Relaxed surfaces of Al3TaNi4 (R-3m)

Miller indices refer to the conventional cell with roughly a = 4.1 Å, c = 20.2 Å. A slab's termination, or an adsorbate's site, needn't be the most stable one. Unless it was free, the lattice is the bulk crystal's, which may come from another functional.

A (01-18) slab (15 Al, 20 Ni and 5 Ta atoms), relaxed in RPBE:
40
Lattice="4.1869 0 0 0 11.8924 0 0 0 23.4404" pbc="T T F"
Al 2.093 6.043 7.438
Al 2.093 0.097 7.459
Ta 2.093 3.158 7.453
Al 2.093 8.919 7.535
Ni 0 1.661 7.603
Ni 0 4.632 7.647
Ni 0 10.387 7.621
Ni 0 7.423 7.678
Ta 0 0.083 9.527
Ni 2.093 1.695 9.524
Al 0 3.112 9.627
Ni 2.093 4.534 9.588
Al 0 8.93 9.616
Ni 2.093 10.434 9.594
Al 0 6.009 9.716
Ni 2.093 7.43 9.661
Al 2.093 0.133 11.658
Ni 0 1.598 11.667
Al 2.093 3.048 11.72
Ta 2.093 8.994 11.72
Ni 0 10.529 11.66
Ni 0 4.498 11.773
Al 2.093 5.964 11.782
Ni 0 7.459 11.78
Al 0 0.088 13.725
Al 0 2.984 13.813
Ni 2.093 7.554 13.847
Al 0 9.059 13.824
Ni 2.093 10.559 13.779
Ni 2.093 1.562 13.852
Ni 2.093 4.401 13.916
Ta 0 6.013 13.914
Ni 0 1.464 15.794
Ni 0 4.435 15.837
Ni 0 7.602 15.819
Ni 0 10.566 15.763
Al 2.093 9.07 15.906
Al 2.093 0.053 16.002
Ta 2.093 2.938 15.988
Al 2.093 5.999 15.982

A (01-18) slab with Cl added as an adsorbate (30 Al, 1 Cl, 40 Ni and 10 Ta atoms), relaxed in RPBE with the first 48 atoms held:
81
Lattice="8.3737 0 0 0 11.8924 0 0 0 23.4404" pbc="T T F"
Al 2.093 0.097 6.209
Al 6.28 0.097 6.209
Ta 2.093 3.158 6.203
Ta 6.28 3.158 6.203
Al 2.093 6.043 6.188
Al 6.28 6.043 6.188
Al 2.093 8.919 6.285
Al 6.28 8.919 6.285
Ni 0 1.661 6.353
Ni 4.187 1.661 6.353
Ni 0 4.632 6.397
Ni 4.187 4.632 6.397
Ni 0 7.423 6.428
Ni 4.187 7.423 6.428
Ni 0 10.387 6.371
Ni 4.187 10.387 6.371
Ta 0 0.083 8.277
Ta 4.187 0.083 8.277
Ni 2.093 1.695 8.274
Ni 6.28 1.695 8.274
Ni 2.093 4.534 8.338
Ni 6.28 4.534 8.338
Ni 2.093 10.434 8.344
Ni 6.28 10.434 8.344
Al 0 3.112 8.377
Al 4.187 3.112 8.377
Ni 2.093 7.43 8.411
Ni 6.28 7.43 8.411
Al 0 8.93 8.366
Al 4.187 8.93 8.366
Al 0 6.009 8.466
Al 4.187 6.009 8.466
Al 2.093 0.133 10.408
Al 6.28 0.133 10.408
Ni 0 1.598 10.417
Ni 4.187 1.598 10.417
Ni 0 10.529 10.41
Ni 4.187 10.529 10.41
Al 2.093 3.048 10.47
Al 6.28 3.048 10.47
Ni 0 4.498 10.523
Ni 4.187 4.498 10.523
Al 2.093 5.964 10.532
Al 6.28 5.964 10.532
Ni 0 7.459 10.53
Ni 4.187 7.459 10.53
Ta 2.093 8.994 10.47
Ta 6.28 8.994 10.47
Al 0.004 0.096 12.471
Al 4.183 0.096 12.471
Ni 2.093 10.551 12.524
Ni 6.28 10.57 12.524
Ni 2.093 1.552 12.583
Ni 6.28 1.574 12.576
Al 0.035 2.985 12.572
Al 4.152 2.985 12.572
Ni 6.28 4.376 12.626
Ni 2.093 7.547 12.573
Ni 6.28 7.565 12.599
Al 0 9.06 12.571
Al 4.187 9.06 12.571
Ni 2.093 4.433 12.703
Ta 4.194 6.01 12.665
Ta 8.366 6.01 12.665
Ni 0.012 1.477 14.524
Ni 4.175 1.477 14.524
Ni 4.188 10.568 14.504
Ni 8.373 10.568 14.504
Ni 0.023 4.441 14.574
Ni 4.164 4.441 14.574
Ni 4.195 7.61 14.566
Ni 8.366 7.61 14.566
Al 2.093 0.066 14.689
Ta 6.28 2.941 14.704
Al 6.28 5.984 14.726
Al 2.093 6.051 14.703
Al 2.093 9.066 14.655
Al 6.28 9.08 14.656
Al 6.28 0.066 14.753
Ta 2.093 2.957 15.035
Cl 2.093 3.053 17.348

A (01-18) slab with Cl added as an adsorbate (30 Al, 1 Cl, 40 Ni and 10 Ta atoms), relaxed in RPBE with the first 48 atoms held:
81
Lattice="8.3737 0 0 0 11.8924 0 0 0 23.4404" pbc="T T F"
Al 2.093 0.097 6.209
Al 6.28 0.097 6.209
Ta 2.093 3.158 6.203
Ta 6.28 3.158 6.203
Al 2.093 6.043 6.188
Al 6.28 6.043 6.188
Al 2.093 8.919 6.285
Al 6.28 8.919 6.285
Ni 0 1.661 6.353
Ni 4.187 1.661 6.353
Ni 0 4.632 6.397
Ni 4.187 4.632 6.397
Ni 0 7.423 6.428
Ni 4.187 7.423 6.428
Ni 0 10.387 6.371
Ni 4.187 10.387 6.371
Ta 0 0.083 8.277
Ta 4.187 0.083 8.277
Ni 2.093 1.695 8.274
Ni 6.28 1.695 8.274
Ni 2.093 4.534 8.338
Ni 6.28 4.534 8.338
Ni 2.093 10.434 8.344
Ni 6.28 10.434 8.344
Al 0 3.112 8.377
Al 4.187 3.112 8.377
Ni 2.093 7.43 8.411
Ni 6.28 7.43 8.411
Al 0 8.93 8.366
Al 4.187 8.93 8.366
Al 0 6.009 8.466
Al 4.187 6.009 8.466
Al 2.093 0.133 10.408
Al 6.28 0.133 10.408
Ni 0 1.598 10.417
Ni 4.187 1.598 10.417
Ni 0 10.529 10.41
Ni 4.187 10.529 10.41
Al 2.093 3.048 10.47
Al 6.28 3.048 10.47
Ni 0 4.498 10.523
Ni 4.187 4.498 10.523
Al 2.093 5.964 10.532
Al 6.28 5.964 10.532
Ni 0 7.459 10.53
Ni 4.187 7.459 10.53
Ta 2.093 8.994 10.47
Ta 6.28 8.994 10.47
Al 0 0.043 12.408
Al 4.187 0.117 12.51
Ni 2.104 10.555 12.52
Ni 6.27 10.555 12.52
Ni 2.067 1.579 12.617
Ni 6.306 1.579 12.617
Al 0 3.014 12.619
Al 4.187 2.968 12.574
Ni 2.11 7.561 12.576
Ni 6.264 7.561 12.576
Al 0 9.047 12.569
Al 4.187 9.066 12.559
Ni 2.097 4.386 12.721
Ni 6.276 4.386 12.721
Ta 0 6.039 12.652
Ta 4.187 5.991 12.665
Ni 0 1.244 14.413
Ni 0 10.515 14.5
Ni 4.187 10.546 14.51
Ni 4.187 1.56 14.603
Ni 4.187 4.337 14.589
Ni 0 7.61 14.591
Ni 4.187 7.627 14.551
Al 2.138 0.042 14.73
Al 6.235 0.042 14.73
Ni 0 4.732 14.66
Al 2.144 6.062 14.716
Al 6.23 6.062 14.716
Al 2.09 9.067 14.664
Al 6.284 9.067 14.664
Ta 1.985 2.939 14.822
Ta 6.389 2.939 14.822
Cl 0 3.241 16.598

A (01-18) slab with OH added as an adsorbate (30 Al, 1 H, 40 Ni, 1 O and 10 Ta atoms), relaxed in RPBE with the first 48 atoms held:
82
Lattice="8.3737 0 0 0 11.8924 0 0 0 23.4404" pbc="T T F"
Al 2.093 0.097 6.209
Al 6.28 0.097 6.209
Ta 2.093 3.158 6.203
Ta 6.28 3.158 6.203
Al 2.093 6.043 6.188
Al 6.28 6.043 6.188
Al 2.093 8.919 6.285
Al 6.28 8.919 6.285
Ni 0 1.661 6.353
Ni 4.187 1.661 6.353
Ni 0 4.632 6.397
Ni 4.187 4.632 6.397
Ni 0 7.423 6.428
Ni 4.187 7.423 6.428
Ni 0 10.387 6.371
Ni 4.187 10.387 6.371
Ta 0 0.083 8.277
Ta 4.187 0.083 8.277
Ni 2.093 1.695 8.274
Ni 6.28 1.695 8.274
Ni 2.093 4.534 8.338
Ni 6.28 4.534 8.338
Ni 2.093 10.434 8.344
Ni 6.28 10.434 8.344
Al 0 3.112 8.377
Al 4.187 3.112 8.377
Ni 2.093 7.43 8.411
Ni 6.28 7.43 8.411
Al 0 8.93 8.366
Al 4.187 8.93 8.366
Al 0 6.009 8.466
Al 4.187 6.009 8.466
Al 2.093 0.133 10.408
Al 6.28 0.133 10.408
Ni 0 1.598 10.417
Ni 4.187 1.598 10.417
Ni 0 10.529 10.41
Ni 4.187 10.529 10.41
Al 2.093 3.048 10.47
Al 6.28 3.048 10.47
Ni 0 4.498 10.523
Ni 4.187 4.498 10.523
Al 2.093 5.964 10.532
Al 6.28 5.964 10.532
Ni 0 7.459 10.53
Ni 4.187 7.459 10.53
Ta 2.093 8.994 10.47
Ta 6.28 8.994 10.47
Al 0.005 0.095 12.474
Al 4.184 0.095 12.472
Ni 2.095 10.548 12.525
Ni 6.282 10.568 12.523
Ni 2.094 1.55 12.573
Ni 6.283 1.573 12.575
Al 0.041 2.986 12.574
Al 4.149 2.984 12.573
Ni 6.281 4.374 12.624
Ni 2.094 7.541 12.57
Ni 6.281 7.568 12.602
Al 0.001 9.059 12.572
Al 4.188 9.06 12.572
Ni 2.095 4.453 12.684
Ta 4.199 6.01 12.664
Ta 8.363 6.01 12.664
Ni 0.015 1.483 14.528
Ni 4.18 1.478 14.527
Ni 0.002 10.566 14.507
Ni 4.191 10.567 14.506
Ni 0.022 4.44 14.571
Ni 4.165 4.437 14.57
Ni 4.197 7.608 14.57
Ni 8.367 7.607 14.57
Al 2.096 0.068 14.674
Al 6.284 0.067 14.747
Ta 6.281 2.938 14.7
Al 2.095 6.049 14.698
Al 6.281 5.98 14.727
Al 2.096 9.065 14.653
Al 6.282 9.08 14.659
Ta 2.095 2.947 15.089
O 2.084 3.014 16.986
H 1.92 2.408 17.721

A (01-18) slab with OH added as an adsorbate (30 Al, 1 H, 40 Ni, 1 O and 10 Ta atoms), relaxed in RPBE with the first 48 atoms held:
82
Lattice="8.3737 0 0 0 11.8924 0 0 0 23.4404" pbc="T T F"
Al 2.093 0.097 6.209
Al 6.28 0.097 6.209
Ta 2.093 3.158 6.203
Ta 6.28 3.158 6.203
Al 2.093 6.043 6.188
Al 6.28 6.043 6.188
Al 2.093 8.919 6.285
Al 6.28 8.919 6.285
Ni 0 1.661 6.353
Ni 4.187 1.661 6.353
Ni 0 4.632 6.397
Ni 4.187 4.632 6.397
Ni 0 7.423 6.428
Ni 4.187 7.423 6.428
Ni 0 10.387 6.371
Ni 4.187 10.387 6.371
Ta 0 0.083 8.277
Ta 4.187 0.083 8.277
Ni 2.093 1.695 8.274
Ni 6.28 1.695 8.274
Ni 2.093 4.534 8.338
Ni 6.28 4.534 8.338
Ni 2.093 10.434 8.344
Ni 6.28 10.434 8.344
Al 0 3.112 8.377
Al 4.187 3.112 8.377
Ni 2.093 7.43 8.411
Ni 6.28 7.43 8.411
Al 0 8.93 8.366
Al 4.187 8.93 8.366
Al 0 6.009 8.466
Al 4.187 6.009 8.466
Al 2.093 0.133 10.408
Al 6.28 0.133 10.408
Ni 0 1.598 10.417
Ni 4.187 1.598 10.417
Ni 0 10.529 10.41
Ni 4.187 10.529 10.41
Al 2.093 3.048 10.47
Al 6.28 3.048 10.47
Ni 0 4.498 10.523
Ni 4.187 4.498 10.523
Al 2.093 5.964 10.532
Al 6.28 5.964 10.532
Ni 0 7.459 10.53
Ni 4.187 7.459 10.53
Ta 2.093 8.994 10.47
Ta 6.28 8.994 10.47
Al 0.008 0.093 12.486
Al 4.178 0.089 12.479
Al 0.018 2.969 12.545
Al 4.164 2.97 12.547
Ni 2.094 10.552 12.534
Ni 6.282 10.566 12.526
Ni 6.277 1.547 12.573
Ni 2.092 1.567 12.592
Ni 6.278 4.388 12.586
Ni 2.094 7.562 12.573
Ni 6.283 7.555 12.584
Al -0.001 9.06 12.577
Al 4.19 9.061 12.575
Ta 0.009 6.02 12.673
Ta 4.178 6.02 12.672
Ni 2.089 4.419 12.804
Ni 4.16 1.475 14.546
Ni 4.27 4.404 14.504
Ni 8.26 4.386 14.505
Ni 0.005 10.561 14.516
Ni 4.186 10.561 14.513
Ni 0.03 1.496 14.558
Ni 0.014 7.596 14.583
Ni 4.184 7.605 14.577
Al 2.092 0.079 14.731
Al 6.285 0.051 14.744
Ta 6.27 2.908 14.697
Al 6.279 5.99 14.72
Al 2.096 9.065 14.668
Al 6.284 9.064 14.654
Al 2.104 6.01 14.838
Ta 2.095 3.002 14.89
O 2.053 4.621 16.315
H 1.214 4.674 16.818

A (01-18) slab (30 Al, 40 Ni and 10 Ta atoms), relaxed in RPBE with the first 48 atoms held:
80
Lattice="8.3737 0 0 0 11.8924 0 0 0 23.4404" pbc="T T F"
Al 2.093 0.097 6.209
Al 6.28 0.097 6.209
Ta 2.093 3.158 6.203
Ta 6.28 3.158 6.203
Al 2.093 6.043 6.188
Al 6.28 6.043 6.188
Al 2.093 8.919 6.285
Al 6.28 8.919 6.285
Ni 0 1.661 6.353
Ni 4.187 1.661 6.353
Ni 0 4.632 6.397
Ni 4.187 4.632 6.397
Ni 0 7.423 6.428
Ni 4.187 7.423 6.428
Ni 0 10.387 6.371
Ni 4.187 10.387 6.371
Ta 0 0.083 8.277
Ta 4.187 0.083 8.277
Ni 2.093 1.695 8.274
Ni 6.28 1.695 8.274
Ni 2.093 4.534 8.338
Ni 6.28 4.534 8.338
Ni 2.093 10.434 8.344
Ni 6.28 10.434 8.344
Al 0 3.112 8.377
Al 4.187 3.112 8.377
Ni 2.093 7.43 8.411
Ni 6.28 7.43 8.411
Al 0 8.93 8.366
Al 4.187 8.93 8.366
Al 0 6.009 8.466
Al 4.187 6.009 8.466
Al 2.093 0.133 10.408
Al 6.28 0.133 10.408
Ni 0 1.598 10.417
Ni 4.187 1.598 10.417
Ni 0 10.529 10.41
Ni 4.187 10.529 10.41
Al 2.093 3.048 10.47
Al 6.28 3.048 10.47
Ni 0 4.498 10.523
Ni 4.187 4.498 10.523
Al 2.093 5.964 10.532
Al 6.28 5.964 10.532
Ni 0 7.459 10.53
Ni 4.187 7.459 10.53
Ta 2.093 8.994 10.47
Ta 6.28 8.994 10.47
Al 0.001 0.088 12.477
Al 4.186 0.088 12.477
Ni 2.093 10.559 12.529
Ni 6.28 10.559 12.528
Ni 2.093 1.565 12.601
Ni 6.28 1.563 12.6
Al 0 2.983 12.564
Al 4.186 2.983 12.564
Ni 2.093 7.555 12.592
Ni 6.28 7.558 12.595
Al 0 9.061 12.574
Al 4.186 9.061 12.574
Ni 2.093 4.4 12.67
Ni 6.28 4.399 12.668
Ta 4.188 6.015 12.664
Ta 8.372 6.015 12.664
Ni 4.187 1.466 14.545
Ni 8.373 1.466 14.545
Ni -0.001 10.564 14.514
Ni 4.185 10.564 14.514
Ni 0 4.437 14.586
Ni 4.186 4.437 14.586
Ni 4.186 7.602 14.571
Ni 8.372 7.602 14.571
Ta 2.093 2.936 14.739
Ta 6.28 2.937 14.738
Al 2.093 6.001 14.731
Al 6.28 5.999 14.73
Al 2.093 9.068 14.658
Al 6.279 9.07 14.658
Al 2.093 0.055 14.751
Al 6.279 0.054 14.751
